Relaxed structures: P-6m2 WC(10-10) on R-3m PdCoO2(01-15)

5 cells of WC(10-10) on 2 of PdCoO2(01-15), with [0001] along [2-1-10]; the film is strained by −0.6% and −1.2% in the plane and +0.6% along its normal. The learned potential PET-MAD placed the film on the substrate, for up to three pairs of terminations. DFT then relaxed up to 6 Å on each side of the interface, with the rest of the substrate held and the rest of the film rigid, and the same atoms of each slab alone.

The interface (25 C, 12 Co, 24 O, 12 Pd and 25 W atoms), relaxed in r2SCAN+rVV10:
98
Lattice="2.817 0 0 0 14.3529 0 0 0 38.4" pbc="T T F"
O 1.407 4.764 7.59
O 2.815 11.941 7.59
Co 2.816 5.932 7.809
O 1.408 7.172 7.837
Co 1.407 13.109 7.809
O 2.816 14.348 7.837
Pd 1.407 3.2 8.757
Pd 2.815 10.377 8.757
O 0 6.178 9.619
O 1.408 13.355 9.619
Co 2.816 0.242 9.693
Co 1.407 7.418 9.693
O 1.408 1.494 9.823
O 2.817 8.671 9.823
Pd 2.816 4.53 10.74
Pd 1.408 11.706 10.74
O 0 0.392 11.598
O 1.409 7.569 11.598
Co 1.408 1.629 11.719
Co 2.816 8.806 11.719
O 0 2.883 11.855
O 1.409 10.06 11.855
Pd 1.409 5.927 12.727
Pd 0 13.103 12.727
O 1.408 1.777 13.607
O 0 8.963 13.612
Co 0 3.025 13.737
Co 1.408 10.216 13.745
O 1.408 4.275 13.843
O 0 11.466 13.861
Pd 1.409 0.131 14.73
Pd 0 7.3 14.713
O 0 3.147 15.625
O 1.409 10.355 15.633
Co 1.409 4.454 15.724
Co 0 11.66 15.76
O 0 5.706 15.856
O 1.409 12.905 15.892
Pd 1.409 8.615 16.73
Pd 0 1.423 16.796
O 1.409 4.602 17.545
O 0 11.82 17.598
Co 0 5.772 17.938
Co 1.409 13.026 17.944
O 0 14.255 18.199
O 1.409 7.013 18.334
Pd 0 9.916 18.515
Pd 1.409 2.837 18.564
C 1.409 7.099 19.783
C 1.409 12.808 19.908
C 1.409 1.445 20.051
C 1.409 4.182 20.141
C 1.409 9.957 20.097
W 0.001 14.291 20.596
W 0.001 5.652 20.7
W 0.001 8.509 20.751
W 0.001 11.419 20.766
W 0.001 2.792 20.9
C 1.409 14.276 22.349
C 1.409 5.665 22.412
C 1.409 8.511 22.423
C 1.409 11.421 22.427
C 1.409 2.787 22.537
W 0.001 1.335 23.291
W 0.001 4.237 23.309
W 0.001 7.085 23.277
W 0.001 9.966 23.277
W 0.001 12.859 23.259
C 1.409 1.355 24.962
C 1.409 4.226 24.962
C 1.409 7.096 24.962
C 1.409 9.967 24.962
C 1.409 12.837 24.962
W 0.001 2.79 25.81
W 0.001 5.661 25.81
W 0.001 8.532 25.81
W 0.001 11.402 25.81
W 0.001 14.273 25.81
C 1.405 2.79 27.491
C 1.405 5.661 27.491
C 1.405 8.531 27.491
C 1.405 11.402 27.491
C 1.405 14.272 27.491
W 2.816 1.355 28.352
W 2.816 4.226 28.352
W 2.816 7.096 28.352
W 2.816 9.967 28.352
W 2.816 12.837 28.352
C 1.406 1.354 30.057
C 1.406 4.225 30.057
C 1.406 7.095 30.057
C 1.406 9.966 30.057
C 1.406 12.836 30.057
W 2.815 2.79 30.802
W 2.815 5.66 30.802
W 2.815 8.531 30.802
W 2.815 11.401 30.802
W 2.815 14.272 30.802

The strained slab of P-6m2 WC(10-10) alone (25 C and 25 W atoms), relaxed in r2SCAN+rVV10:
50
Lattice="2.817 0 0 0 14.3529 0 0 0 24" pbc="T T F"
C 1.407 1.366 6.643
C 1.407 4.236 6.643
C 1.407 7.107 6.643
C 1.407 9.977 6.643
C 1.407 12.848 6.643
W 2.816 2.801 7.267
W 2.816 5.672 7.267
W 2.816 8.542 7.267
W 2.816 11.413 7.267
W 2.816 14.283 7.267
C 1.407 2.801 8.988
C 1.407 5.671 8.988
C 1.407 8.542 8.988
C 1.407 11.413 8.988
C 1.407 14.283 8.988
W 2.816 1.366 9.821
W 2.816 4.236 9.821
W 2.816 7.107 9.821
W 2.816 9.977 9.821
W 2.816 12.848 9.821
C 1.407 1.366 11.503
C 1.407 4.236 11.503
C 1.407 7.107 11.503
C 1.407 9.977 11.503
C 1.407 12.848 11.503
W 2.816 2.801 12.35
W 2.816 5.672 12.35
W 2.816 8.542 12.35
W 2.816 11.413 12.35
W 2.816 14.283 12.35
C 1.403 2.801 14.031
C 1.403 5.671 14.031
C 1.403 8.542 14.031
C 1.403 11.412 14.031
C 1.403 14.283 14.031
W 2.814 1.366 14.892
W 2.814 4.236 14.892
W 2.814 7.107 14.892
W 2.814 9.977 14.892
W 2.814 12.848 14.892
C 1.404 1.365 16.597
C 1.404 4.235 16.597
C 1.404 7.106 16.597
C 1.404 9.976 16.597
C 1.404 12.847 16.597
W 2.814 2.8 17.342
W 2.814 5.671 17.342
W 2.814 8.541 17.342
W 2.814 11.412 17.342
W 2.814 14.283 17.342

The interface (25 C, 12 Co, 24 O, 12 Pd and 25 W atoms), relaxed in r2SCAN+rVV10:
98
Lattice="2.817 0 0 0 14.3529 0 0 0 38.4" pbc="T T F"
Pd 1.414 3.227 7.564
Pd 0.006 10.404 7.564
O 2.815 6.143 8.239
O 1.406 13.319 8.239
Co 2.816 0.137 8.446
Co 1.407 7.313 8.446
O 1.407 1.421 8.5
O 2.816 8.598 8.5
Pd 2.816 4.577 9.449
Pd 1.408 11.754 9.449
O 2.816 0.373 10.283
O 1.408 7.55 10.283
Co 1.407 1.625 10.399
Co 2.815 8.802 10.399
O 2.816 2.878 10.536
O 1.408 10.055 10.536
Pd 1.409 5.912 11.428
Pd 0 13.089 11.428
O 1.409 1.768 12.284
O 0 8.944 12.284
Co 2.816 3.014 12.421
Co 1.407 10.191 12.421
O 1.408 4.268 12.546
O 0 11.445 12.546
Pd 1.409 0.133 13.425
Pd 0 7.309 13.425
O 2.817 3.161 14.301
O 1.408 10.334 14.309
Co 1.408 4.399 14.433
Co 2.817 11.584 14.428
O 1.408 12.832 14.542
O 2.817 5.65 14.565
Pd 2.817 1.509 15.402
Pd 1.408 8.675 15.41
O 1.408 4.509 16.327
O 2.817 11.734 16.313
Co 0 5.759 16.411
Co 1.408 12.975 16.43
O 1.408 7.006 16.489
O 2.817 14.218 16.471
Pd 1.408 2.864 17.484
Pd 0 10.159 17.497
O 1.409 13.109 18.324
Co 0 0.007 18.399
Co 1.409 7.217 18.427
O 0 5.941 18.529
O 1.409 1.237 18.61
O 0 8.463 18.621
C 0 5.713 19.947
C 0 8.548 20.055
C 0 2.901 20.186
C 0 11.355 20.151
C 0 14.282 20.237
W 1.409 1.399 20.794
W 1.409 4.252 20.809
W 1.409 10.016 20.849
W 1.409 12.838 20.783
W 1.409 7.124 20.905
C 0.001 1.398 22.494
C 0.001 4.263 22.513
C 0.001 9.99 22.529
C 0.001 12.852 22.489
C 0.001 7.124 22.552
W 1.409 14.301 23.35
W 1.409 2.829 23.358
W 1.409 5.682 23.377
W 1.409 8.563 23.382
W 1.409 11.426 23.361
C 0.001 2.819 25.043
C 0.001 5.689 25.043
C 0.001 8.56 25.043
C 0.001 11.431 25.043
C 0.001 14.301 25.043
W 1.409 1.384 25.891
W 1.409 4.254 25.891
W 1.409 7.125 25.891
W 1.409 9.995 25.891
W 1.409 12.866 25.891
C 2.813 1.383 27.571
C 2.813 4.254 27.571
C 2.813 7.124 27.571
C 2.813 9.995 27.571
C 2.813 12.866 27.571
W 1.408 2.819 28.433
W 1.408 5.689 28.433
W 1.408 8.56 28.433
W 1.408 11.43 28.433
W 1.408 14.301 28.433
C 2.814 2.818 30.138
C 2.814 5.688 30.138
C 2.814 8.559 30.138
C 2.814 11.43 30.138
C 2.814 14.3 30.138
W 1.407 1.383 30.883
W 1.407 4.253 30.883
W 1.407 7.124 30.883
W 1.407 9.994 30.883
W 1.407 12.865 30.883
